Relaxed structures: V(110) on ZrN(110) (rock salt structure)

The metal film is strained to fit the substrate, and the learned potential PET-MAD placed it. DFT then relaxed the substrate's upper half and the film's two nearest planes, with the rest of the film rigid.

The substrate's slab alone (24 N and 24 Zr atoms), relaxed in r2SCAN+rVV10:
48
Lattice="6.4731 4.5771 0 -6.4731 4.5771 0 0 0 27.4007" pbc="T T F"
Zr -1.617 2.29 5.529
Zr 1.619 2.29 5.529
N -4.854 4.578 5.5
N -1.617 4.578 5.5
N 1.619 4.578 5.5
N 4.856 4.578 5.5
Zr -1.617 6.867 5.529
Zr 1.619 6.867 5.529
Zr 0.001 0.001 6.931
Zr -3.235 4.578 6.931
Zr 0.001 4.578 6.931
Zr 3.238 4.578 6.931
N -3.236 2.29 6.994
N 0.001 2.29 6.994
N 3.237 2.29 6.994
N 0.001 6.867 6.994
Zr -1.618 2.289 8.633
Zr 1.618 2.289 8.633
N -4.855 4.577 8.634
N -1.618 4.577 8.634
N 1.618 4.577 8.634
N 4.855 4.577 8.634
Zr -1.618 6.866 8.633
Zr 1.618 6.866 8.633
N -3.236 2.289 10.25
N 0 2.289 10.25
N 3.237 2.289 10.25
N 0 6.866 10.25
Zr 0.001 0 10.29
Zr -3.236 4.577 10.29
Zr 0 4.577 10.29
Zr 3.237 4.577 10.29
N -4.855 4.577 11.916
N -1.618 4.577 11.916
N 1.618 4.577 11.916
N 4.855 4.577 11.916
Zr -1.618 2.288 11.964
Zr 1.618 2.288 11.964
Zr -1.618 6.865 11.964
Zr 1.618 6.865 11.964
Zr 0 0 13.372
N -3.236 2.289 13.4
N 0 2.289 13.4
N 3.237 2.289 13.4
Zr -3.236 4.577 13.372
Zr 0 4.577 13.372
Zr 3.237 4.577 13.372
N 0 6.866 13.4

The strained film alone (36 V atoms), relaxed in r2SCAN+rVV10:
36
Lattice="6.4731 4.5771 0 -6.4731 4.5771 0 0 0 27.4007" pbc="T T F"
V -1.858 1.537 15.941
V 1.019 2.554 15.941
V -4.015 3.063 15.941
V 3.896 3.571 15.941
V -1.138 4.08 15.941
V -6.173 4.589 15.941
V 1.738 5.097 15.941
V -3.296 5.606 15.941
V -0.419 6.623 15.941
V -0.421 2.045 17.836
V 2.456 3.062 17.836
V -2.578 3.571 17.836
V 5.333 4.079 17.836
V 0.299 4.588 17.836
V -4.736 5.096 17.836
V 3.175 5.605 17.836
V -1.859 6.113 17.836
V 1.018 7.131 17.836
V -1.86 1.535 19.846
V 1.017 2.553 19.846
V -4.017 3.061 19.846
V 3.894 3.57 19.846
V -1.14 4.078 19.846
V -6.175 4.587 19.846
V 1.736 5.095 19.846
V -3.298 5.604 19.846
V -0.421 6.621 19.846
V -0.421 2.044 21.951
V 2.456 3.061 21.951
V -2.579 3.57 21.951
V 5.333 4.078 21.951
V 0.298 4.587 21.951
V -4.737 5.095 21.951
V 3.175 5.604 21.951
V -1.86 6.112 21.951
V 1.017 7.13 21.951
